Relaxed structures from a DFT study of interstitial Zn at the As core of the 90° Shockley partial in GaAs (F-43m)

They can include metastable forms and reference structures, such as a clean host or a free molecule. Learned potentials proposed many of the starting structures, and made any amorphous part.

The defect in the dipole's cell (As288Ga288Zn, charge +1, net moment 1 μB), relaxed in r2SCAN:
577
Lattice="19.6274 -19.6999 0.0151 21.968 19.6999 -0.0305 0 0 16.0337" pbc="T T T"
Ga 22.728 -15.989 0.01
As 15.684 -13.531 0.009
As 22.627 -13.534 0.008
Ga 18.005 -12.709 0.011
Ga 24.907 -12.672 0.004
As 10.975 -10.27 0.017
As 17.967 -10.251 0.01
As 24.88 -10.23 0.004
Ga 20.286 -9.435 0.009
As 20.312 -6.978 0.013
As 27.201 -6.981 0.006
Ga 22.626 -6.155 0.012
Ga 29.507 -6.193 0.021
Ga 8.598 -6.127 0.014
Ga 15.695 -6.149 0.004
As 8.508 -3.666 0.016
As 15.816 -3.691 0.002
As 22.729 -3.697 0.018
As 29.56 -3.735 0.026
Ga 3.823 -2.869 0.009
Ga 18.174 -2.875 0.009
Ga 25.04 -2.865 0.019
As 18.502 -0.43 0.009
As 25.296 -0.406 0.03
Ga 1.135 0.422 0.015
Ga 20.82 0.423 -0.001
As 35.461 2.824 0.007
As 21.126 2.869 0.005
As 28.123 2.865 0.006
As 14.349 3.002 -0.002
Ga 23.458 3.707 0.009
Ga 37.772 3.715 -0.015
Ga 16.636 3.75 0.003
As 30.59 6.072 0.017
As 16.708 6.184 0.006
As 23.574 6.162 0.002
Ga 32.927 6.937 -0.007
Ga 19.002 6.99 -0.001
Ga 25.903 6.978 0.007
As 12.134 9.424 -0.014
As 19.026 9.436 -0.002
As 25.945 9.437 -0.003
Ga 14.433 10.21 0.019
Ga 21.323 10.263 -0.009
Ga 28.273 10.251 0.004
As 21.289 12.718 -0.017
As 28.25 12.718 -0.011
Ga 16.704 13.457 -0.015
Ga 23.591 13.541 -0.017
As 23.487 15.998 -0.028
Ga 18.881 16.791 -0.018
As 3.477 -0.415 0.068
Ga 7.906 0.415 0.063
Ga 27.6 0.468 0.063
Ga 30.56 3.574 0.073
As 14.415 12.649 0.052
Ga 31.88 -3.015 0.168
Ga 13.882 0.62 0.263
As 32.449 -0.626 0.678
Ga 11.625 0.618 1.32
As 34.741 -0.625 1.743
Ga 12.174 -6.062 1.946
As 12.232 -3.576 1.86
As 10.963 2.938 1.903
As 17 -16.816 2.009
Ga 19.3 -15.979 2.014
As 19.176 -13.529 2.012
As 26.046 -13.5 1.993
Ga 14.471 -12.748 2.014
Ga 21.48 -12.708 2.011
As 14.463 -10.267 2.009
As 21.44 -10.255 2.01
As 28.307 -10.251 1.995
Ga 30.616 -9.502 2.003
Ga 9.814 -9.402 2.024
Ga 16.798 -9.438 2.016
Ga 23.741 -9.428 2.011
As 30.607 -7.075 2.009
As 16.831 -6.97 2.024
As 23.764 -6.977 2.012
As 9.827 -6.909 2.013
Ga 19.166 -6.158 2.02
Ga 26.069 -6.17 2.008
As 5.033 -3.674 2.021
As 19.281 -3.698 2.03
As 26.151 -3.714 2.01
Ga 35.121 -3.042 1.993
Ga 21.613 -2.863 2.023
Ga 28.454 -2.926 2.023
Ga 14.669 -2.82 1.987
As 28.739 -0.467 1.975
As 21.875 -0.41 2.033
Ga 17.474 0.417 2.036
Ga 24.194 0.441 2.021
Ga 39.349 0.44 1.992
As 4.242 2.875 1.999
As 17.705 2.869 2.009
As 24.602 2.879 2.015
Ga 34.161 3.575 2.001
Ga 20.01 3.7 2.012
Ga 26.977 3.695 2.03
Ga 6.492 3.762 1.963
Ga 13.207 3.827 1.976
As 34.098 6.071 1.99
As 13.266 6.245 2.004
As 20.123 6.153 2.005
As 27.071 6.155 2.015
Ga 29.429 6.93 2.03
Ga 8.703 7.019 1.951
Ga 15.574 6.984 2.009
Ga 22.43 6.988 2.006
As 15.584 9.419 2.017
As 22.472 9.445 1.999
As 29.461 9.42 2.006
Ga 17.876 10.235 2.004
Ga 24.786 10.271 2
As 17.847 12.681 1.999
As 24.766 12.731 1.991
Ga 20.131 13.517 1.992
Ga 27.084 13.563 1.995
As 20.033 15.969 1.981
Ga 22.31 16.812 1.979
As 22.021 19.272 1.992
Ga 32.896 -6.303 2.095
Ga 7.351 -2.802 2.06
As 15.178 -0.404 2.069
Ga 4.657 0.43 2.062
As 31.704 2.768 2.121
As 32.861 -3.87 2.197
As 7.041 -0.346 2.201
Ga 31.007 0.401 2.392
As 11.745 -0.366 3.653
Ga 11.175 -2.763 3.917
As 38.119 -0.43 3.903
Ga 35.741 0.42 3.85
Ga 9.856 3.812 3.933
As 9.845 6.241 3.949
As 20.451 -16.821 4.017
Ga 22.737 -15.986 4.02
As 15.681 -13.541 4.012
As 22.622 -13.538 4.016
Ga 18.004 -12.716 4.013
Ga 24.911 -12.714 4.011
As 10.979 -10.267 4.023
As 17.972 -10.258 4.015
As 24.866 -10.269 4.013
Ga 27.16 -9.472 4.004
Ga 13.302 -9.395 4.005
Ga 20.29 -9.439 4.015
As 20.324 -6.982 4.016
As 27.156 -7.039 4.012
As 13.319 -6.906 3.986
Ga 29.466 -6.33 4.013
Ga 22.637 -6.152 4.015
Ga 15.674 -6.116 4.026
Ga 8.673 -6.016 4.024
As 29.453 -3.915 4.004
As 36.256 -3.774 4.012
As 22.749 -3.697 4.016
As 15.763 -3.648 4.038
As 8.698 -3.506 4.029
Ga 3.802 -2.883 4.017
Ga 18.141 -2.855 4.031
Ga 25.062 -2.869 4.014
As 3.477 -0.425 4.023
As 25.323 -0.416 4.002
Ga 1.164 0.428 4.005
Ga 27.636 0.398 3.951
As 28.134 2.828 4.037
As 14.278 2.879 3.965
As 21.131 2.875 4.019
As 35.43 2.857 3.981
As 7.574 2.999 3.991
Ga 16.576 3.686 4.006
Ga 23.463 3.715 4.016
Ga 37.767 3.703 3.972
As 16.68 6.137 4.009
As 23.584 6.173 4.011
Ga 32.936 6.94 4.003
Ga 12.136 7.024 4.007
Ga 18.979 6.961 4.008
Ga 25.913 6.999 4.013
As 12.129 9.45 4.011
As 19.016 9.411 4.003
As 25.965 9.464 4.004
Ga 14.442 10.191 4.027
Ga 21.313 10.248 4.004
Ga 28.299 10.295 4.002
As 21.284 12.703 3.996
As 28.308 12.779 3.994
Ga 16.7 13.476 4.006
Ga 23.584 13.529 3.994
As 23.476 15.984 3.985
Ga 18.871 16.815 3.968
As 18.469 -0.408 4.093
Ga 14.043 0.411 4.058
Ga 20.807 0.428 4.061
Ga 30.558 3.609 4.116
As 30.591 6.094 4.062
As 14.432 12.619 4.055
Ga 31.67 -3.048 4.199
Ga 8.065 0.613 4.276
As 31.148 -0.643 4.71
Ga 10.317 0.611 5.348
As 28.869 -0.613 5.799
As 34.819 -0.482 5.873
Ga 39.275 0.421 5.924
As 10.939 2.932 5.916
As 16.971 -16.825 6.01
Ga 19.281 -15.992 6.018
As 19.165 -13.538 6.021
As 26.046 -13.497 6.029
Ga 14.511 -12.703 6.015
Ga 21.472 -12.718 6.022
As 21.433 -10.263 6.022
As 28.309 -10.251 6.008
As 14.485 -10.236 6.005
Ga 30.611 -9.477 6.033
Ga 9.815 -9.401 6.026
Ga 16.817 -9.425 6.017
Ga 23.734 -9.437 6.016
As 16.851 -6.965 6.014
As 23.755 -6.988 6.021
As 30.605 -7.047 6.039
As 9.826 -6.91 6.027
Ga 19.185 -6.152 6.02
Ga 26.06 -6.195 6.019
Ga 12.171 -6.063 6.009
As 5.012 -3.704 6.014
As 19.307 -3.697 6.019
As 26.126 -3.747 6.022
As 12.22 -3.573 6.007
Ga 28.428 -3.017 5.994
Ga 21.643 -2.862 6.024
Ga 35.093 -2.948 5.99
Ga 7.319 -2.826 6.015
As 21.962 -0.414 6.034
Ga 24.287 0.439 6.024
As 4.239 2.885 6.012
As 17.681 2.866 6.02
As 24.605 2.885 6.02
Ga 13.228 3.728 5.977
Ga 19.998 3.695 6.017
Ga 26.963 3.7 6.011
Ga 34.239 3.689 6.02
Ga 6.502 3.766 6.022
As 13.253 6.174 5.998
As 20.115 6.151 6.015
As 27.069 6.161 6.017
As 34.158 6.151 6.002
Ga 8.708 7.012 5.97
Ga 15.556 6.954 6.013
Ga 22.426 6.982 6.012
Ga 29.412 6.976 6.035
As 15.582 9.389 6.023
As 22.469 9.438 6.009
As 29.453 9.45 6.015
Ga 17.874 10.217 6.006
Ga 24.784 10.26 6.008
As 17.852 12.662 5.996
As 24.758 12.717 5.999
Ga 20.128 13.526 5.994
Ga 27.075 13.539 5.995
As 20.026 15.985 5.976
Ga 22.306 16.825 5.983
As 22 19.285 5.962
Ga 32.907 -6.301 6.065
As 32.881 -3.869 6.115
Ga 14.626 -2.79 6.064
As 6.781 -0.409 6.101
Ga 4.497 0.43 6.051
Ga 17.291 0.425 6.086
As 31.912 2.822 6.115
As 14.902 -0.337 6.206
Ga 32.584 0.438 6.347
As 10.198 -0.394 7.664
Ga 35.951 0.386 7.842
Ga 10.822 -2.789 7.92
Ga 9.87 3.783 7.935
As 20.44 -16.823 8.024
Ga 22.728 -15.988 8.028
As 15.684 -13.533 8.023
As 22.626 -13.533 8.026
Ga 18.004 -12.708 8.027
Ga 24.907 -12.671 8.02
As 10.981 -10.257 8.033
As 17.971 -10.249 8.026
As 24.88 -10.229 8.022
Ga 13.313 -9.421 8.014
Ga 20.291 -9.431 8.027
Ga 27.183 -9.427 8.011
As 20.325 -6.972 8.029
As 27.203 -6.98 8.024
As 13.351 -6.947 7.992
Ga 29.509 -6.194 8.04
Ga 8.599 -6.126 8.033
Ga 15.699 -6.144 8.021
Ga 22.643 -6.148 8.028
As 36.252 -3.8 7.973
As 8.509 -3.665 8.037
As 15.819 -3.687 8.019
As 22.762 -3.688 8.03
As 29.564 -3.737 8.034
Ga 3.823 -2.869 8.027
Ga 18.177 -2.871 8.026
Ga 25.085 -2.859 8.027
As 18.503 -0.425 8.024
As 25.493 -0.416 7.963
As 38.249 -0.439 7.956
Ga 1.131 0.422 8.029
Ga 20.824 0.425 8.01
Ga 27.892 0.422 7.954
As 35.454 2.821 7.998
As 7.627 2.889 8.005
As 21.128 2.872 8.021
As 28.178 2.862 7.988
As 14.344 3.004 8.017
Ga 23.46 3.712 8.019
Ga 37.764 3.71 7.995
Ga 16.632 3.754 8.022
As 30.598 6.114 8.026
As 9.838 6.214 7.97
As 16.704 6.187 8.025
As 23.575 6.165 8.019
Ga 12.134 6.993 8.001
Ga 18.998 6.994 8.019
Ga 25.906 6.976 8.021
Ga 32.939 6.955 8.006
As 12.13 9.424 8.013
As 19.023 9.439 8.018
As 25.946 9.436 8.016
Ga 14.439 10.182 8.024
Ga 21.321 10.266 8.01
Ga 28.273 10.254 8.024
As 14.426 12.611 8.041
As 21.288 12.72 8.002
As 28.251 12.72 8.009
Ga 16.7 13.458 7.991
Ga 23.59 13.543 8.002
As 23.486 15.999 7.99
Ga 18.87 16.797 7.98
As 3.475 -0.415 8.085
Ga 7.907 0.417 8.087
Ga 30.58 3.636 8.059
Ga 31.886 -3.036 8.167
Ga 13.877 0.623 8.282
As 32.46 -0.642 8.576
Ga 11.62 0.619 9.351
As 34.748 -0.627 9.707
As 12.233 -3.578 9.878
As 10.961 2.94 9.923
As 16.99 -16.818 10.02
Ga 19.293 -15.981 10.029
As 19.175 -13.53 10.028
As 26.046 -13.497 10.01
Ga 14.473 -12.748 10.028
Ga 21.479 -12.707 10.028
As 14.466 -10.267 10.024
As 21.444 -10.253 10.028
As 28.304 -10.247 10.013
Ga 30.608 -9.487 10.029
Ga 9.816 -9.403 10.044
Ga 16.8 -9.436 10.032
Ga 23.746 -9.423 10.03
As 30.6 -7.057 10.041
As 16.836 -6.968 10.038
As 23.775 -6.971 10.031
As 9.828 -6.909 10.033
Ga 19.172 -6.155 10.033
Ga 26.081 -6.158 10.029
Ga 12.175 -6.063 9.964
As 5.031 -3.675 10.041
As 19.294 -3.695 10.04
As 26.181 -3.701 10.032
Ga 35.126 -3.047 9.986
Ga 21.63 -2.86 10.027
Ga 28.491 -2.908 10.044
Ga 14.669 -2.82 10.003
As 28.804 -0.45 10.034
As 21.933 -0.41 10.007
Ga 17.473 0.42 10.048
Ga 24.282 0.43 9.956
Ga 39.306 0.433 9.973
As 4.241 2.876 10.017
As 17.704 2.873 10.026
As 24.621 2.874 10.012
Ga 34.158 3.569 9.998
Ga 20.01 3.702 10.026
Ga 26.997 3.67 10.019
Ga 6.491 3.765 9.982
Ga 13.205 3.828 9.997
As 27.081 6.138 10.019
As 34.103 6.068 10
As 13.266 6.245 10.024
As 20.122 6.156 10.022
Ga 29.433 6.933 10.047
Ga 8.701 7.022 9.97
Ga 15.573 6.986 10.03
Ga 22.43 6.989 10.023
As 15.582 9.42 10.038
As 22.471 9.446 10.017
As 29.462 9.421 10.027
Ga 17.872 10.241 10.021
Ga 24.786 10.27 10.017
As 17.839 12.689 10.013
As 24.765 12.73 10.009
Ga 20.124 13.523 10.006
Ga 27.083 13.562 10.015
As 20.019 15.976 9.988
Ga 22.298 16.815 9.991
As 21.99 19.274 9.992
Ga 32.913 -6.363 10.079
As 32.903 -3.958 10.142
Ga 7.349 -2.801 10.08
As 15.177 -0.404 10.084
Ga 4.654 0.43 10.079
As 31.705 2.791 10.087
As 7.038 -0.345 10.222
Ga 31.091 0.407 10.282
As 11.752 -0.369 11.676
Ga 11.176 -2.765 11.935
As 38.13 -0.431 11.922
Ga 35.747 0.401 11.852
As 20.447 -16.82 12.032
Ga 22.736 -15.983 12.036
As 15.677 -13.55 12.027
As 22.625 -13.533 12.032
Ga 17.999 -12.72 12.03
Ga 24.915 -12.702 12.028
As 10.98 -10.278 12.04
As 17.97 -10.262 12.031
As 24.878 -10.254 12.031
Ga 13.302 -9.4 12.021
Ga 20.288 -9.441 12.031
Ga 27.175 -9.441 12.022
As 20.322 -6.984 12.032
As 27.185 -7 12.035
As 13.32 -6.909 12.002
Ga 22.634 -6.153 12.03
Ga 29.49 -6.23 12.045
Ga 15.675 -6.117 12.04
Ga 8.673 -6.018 12.042
As 36.248 -3.761 12.029
As 22.747 -3.698 12.029
As 8.697 -3.507 12.047
Ga 3.795 -2.881 12.032
Ga 18.146 -2.855 12.039
Ga 25.062 -2.873 12.028
As 3.462 -0.424 12.033
As 25.289 -0.416 11.992
Ga 1.144 0.428 12.008
Ga 20.835 0.423 12.042
Ga 27.588 0.419 11.975
As 35.416 2.84 11.988
As 14.28 2.878 11.983
As 21.139 2.871 12.026
As 7.574 3.001 12.009
Ga 16.577 3.689 12.025
Ga 23.472 3.704 12.019
Ga 37.755 3.692 11.986
Ga 9.854 3.816 11.954
As 16.679 6.141 12.031
As 9.845 6.245 11.966
As 23.588 6.164 12.02
Ga 32.939 6.926 12.017
Ga 12.136 7.029 12.025
Ga 18.979 6.963 12.025
Ga 25.919 6.986 12.02
As 19.012 9.415 12.02
As 12.13 9.456 12.029
As 25.967 9.455 12.016
Ga 21.31 10.251 12.02
Ga 28.3 10.29 12.023
As 21.278 12.706 12.011
As 28.308 12.775 12.012
Ga 16.695 13.487 12.022
Ga 23.578 13.531 12.009
As 23.466 15.986 11.998
Ga 18.868 16.815 11.984
As 29.522 -3.787 12.059
As 15.766 -3.649 12.052
Ga 31.817 -3.039 12.121
As 32.364 -0.643 12.095
As 18.487 -0.409 12.092
Ga 14.048 0.41 12.077
As 28.128 2.833 12.057
Ga 30.559 3.587 12.099
As 30.593 6.078 12.079
Ga 14.444 10.198 12.052
As 14.429 12.625 12.078
Ga 8.066 0.615 12.295
Ga 10.316 0.611 13.361
Zn 30.543 -0.329 13.486
Ga 39.281 0.421 13.947
As 10.94 2.932 13.932
As 16.964 -16.827 14.027
Ga 19.276 -15.995 14.034
As 19.162 -13.542 14.038
As 26.047 -13.492 14.045
Ga 14.506 -12.716 14.032
Ga 21.469 -12.722 14.038
As 21.428 -10.269 14.038
As 14.48 -10.247 14.022
As 28.313 -10.241 14.024
Ga 30.613 -9.459 14.045
Ga 9.815 -9.409 14.043
Ga 16.812 -9.431 14.033
Ga 23.727 -9.445 14.032
As 16.846 -6.971 14.03
As 23.739 -6.999 14.039
As 9.826 -6.916 14.043
Ga 19.179 -6.157 14.034
Ga 26.04 -6.21 14.039
Ga 12.171 -6.066 14.025
As 26.087 -3.773 14.049
As 5.008 -3.704 14.027
As 19.298 -3.701 14.032
As 12.222 -3.575 14.024
Ga 21.632 -2.868 14.035
Ga 35.121 -2.948 14.04
Ga 7.315 -2.824 14.03
As 35.019 -0.462 14.006
As 21.936 -0.419 14.04
Ga 24.25 0.441 14.029
As 4.238 2.886 14.027
As 17.686 2.863 14.033
As 24.598 2.882 14.035
Ga 13.229 3.727 13.994
Ga 20.005 3.688 14.028
Ga 26.953 3.702 14.038
Ga 34.242 3.662 14.038
Ga 6.5 3.768 14.038
As 20.119 6.146 14.028
As 34.15 6.129 14.023
As 13.255 6.173 14.012
As 27.066 6.16 14.034
Ga 8.71 7.02 13.986
Ga 15.555 6.962 14.036
Ga 22.43 6.975 14.025
As 22.469 9.433 14.021
As 29.455 9.435 14.033
Ga 17.872 10.222 14.024
Ga 24.784 10.255 14.02
As 17.846 12.668 14.015
As 24.756 12.714 14.011
Ga 20.125 13.528 14.012
Ga 27.072 13.539 14.01
As 20.02 15.986 13.997
Ga 22.302 16.824 14.001
As 22.004 19.286 13.981
As 30.613 -7.025 14.054
Ga 32.914 -6.272 14.095
As 32.893 -3.836 14.142
Ga 28.372 -3.011 14.056
Ga 14.63 -2.791 14.078
As 28.377 -0.578 14.064
As 6.773 -0.408 14.113
Ga 4.489 0.428 14.062
Ga 17.308 0.421 14.094
As 31.894 2.777 14.135
Ga 29.414 6.955 14.057
As 15.578 9.402 14.051
As 14.915 -0.339 14.22
Ga 32.812 0.462 14.452
As 10.195 -0.394 15.673
Ga 10.82 -2.788 15.934
Ga 9.87 3.784 15.949
As 20.44 -16.824 16.04
Ga 13.308 -9.429 16.03
Ga 27.183 -9.428 16.029
As 13.348 -6.953 16.009
As 36.26 -3.803 16.021
As 38.322 -0.441 16.015
Ga 36.053 0.408 15.994
As 7.628 2.889 16.018
As 9.84 6.216 15.984
Ga 12.137 6.993 16.012
